Relaxed structures: Fm-3m Al(111) on R-3 La4Ti3O12(0001)

4 cells of Al(111) on 1 of La4Ti3O12(0001), with [1-10] along [1-210]; the film is strained by −1.4% and −1.4% in the plane and +1.2% along its normal. The learned potential PET-MAD placed the film on the substrate, for up to three pairs of terminations. DFT then relaxed up to 6 Å on each side of the interface, with the rest of the substrate held and the rest of the film rigid, and the same atoms of each slab alone.

The interface (Al24La12O36Ti9), relaxed in r2SCAN+rVV10:
81
Lattice="5.5496 0 0 -2.7748 4.8061 0 0 0 51.2" pbc="T T F"
O 3.93 0.423 6.648
O 1.173 1.196 6.649
La 0 3.211 6.618
O 3.224 3.193 6.649
Ti 2.774 1.603 7.428
La 5.548 0.001 8.556
O -1.185 2.112 8.768
O 1.534 2.727 8.762
O -0.358 4.768 8.759
Ti 0 3.204 9.9
O 1.22 4.294 10.946
O 0.339 1.615 10.953
O -1.54 3.713 10.957
La 2.775 1.602 11.053
Ti 0 0 12.236
O 1.602 0.502 13.052
O 4.314 1.136 13.052
O 2.409 3.168 13.052
La 0 3.204 13.354
La 2.775 1.602 15.052
O 0.366 1.638 15.354
O -1.539 3.67 15.354
O 1.173 4.304 15.354
Ti 0 0 16.17
La 0 3.204 17.353
O 1.549 0.525 17.47
O 4.321 1.079 17.47
O 2.454 3.202 17.47
Ti 2.775 1.602 18.55
O 3.095 0.002 19.63
O 1.229 2.125 19.63
O 4.001 2.679 19.63
La 0 0 19.747
Ti 0 3.204 20.93
O -0.366 1.566 21.746
O 1.602 3.706 21.746
O -1.235 4.34 21.746
La 2.775 1.602 22.048
La 0 0 23.746
O 3.141 0.036 24.048
O 1.236 2.068 24.048
O 3.948 2.702 24.048
Ti 0 3.204 24.864
La 2.776 1.603 26.004
O -0.315 1.625 26.183
O 1.53 3.725 26.178
O -1.211 4.268 26.185
Ti 0.004 0 27.19
O 4.018 0.535 28.372
O 1.231 1.06 28.372
O 3.076 3.208 28.371
La 0.003 3.204 28.455
Ti 2.775 1.604 29.556
La 0.002 0.001 30.412
O 2.523 0.018 30.605
O 4.272 2.174 30.61
O 1.535 2.61 30.606
Al -1.314 2.346 32.515
Al 1.407 2.489 32.521
Al -0.076 4.772 32.509
Al -2.764 4.802 33.32
Al 2.791 1.605 35.098
Al 0.001 1.638 35.377
Al -1.335 3.999 35.382
Al 1.373 3.981 35.381
Al 1.42 0.792 37.666
Al 4.194 0.792 37.666
Al 0.032 3.195 37.666
Al 2.807 3.195 37.666
Al -1.355 2.394 39.991
Al 1.42 2.394 39.991
Al -2.743 4.797 39.991
Al 0.032 4.797 39.991
Al 0.034 1.589 42.309
Al 2.809 1.589 42.309
Al -1.353 3.992 42.309
Al 1.421 3.992 42.309
Al 1.418 0.782 44.646
Al 4.192 0.782 44.646
Al 0.03 3.185 44.646
Al 2.805 3.185 44.646

The strained slab of Fm-3m Al(111) alone (Al24), relaxed in r2SCAN+rVV10:
24
Lattice="5.5496 0 0 -2.7748 4.8061 0 0 0 25.6" pbc="T T F"
Al -1.369 2.401 6.982
Al 1.406 2.401 6.982
Al -2.756 4.804 6.982
Al 0.019 4.804 6.982
Al 0.02 1.598 9.319
Al 2.795 1.598 9.319
Al -1.367 4.001 9.319
Al 1.408 4.001 9.319
Al 1.405 0.798 11.638
Al 4.179 0.798 11.638
Al 0.017 3.201 11.638
Al 2.792 3.201 11.638
Al -1.37 2.4 13.963
Al 1.405 2.4 13.963
Al -2.758 4.803 13.963
Al 0.017 4.803 13.963
Al 0.019 1.595 16.281
Al 2.794 1.595 16.281
Al -1.368 3.998 16.281
Al 1.406 3.998 16.281
Al 1.403 0.788 18.618
Al 4.177 0.788 18.618
Al 0.015 3.191 18.618
Al 2.79 3.191 18.618
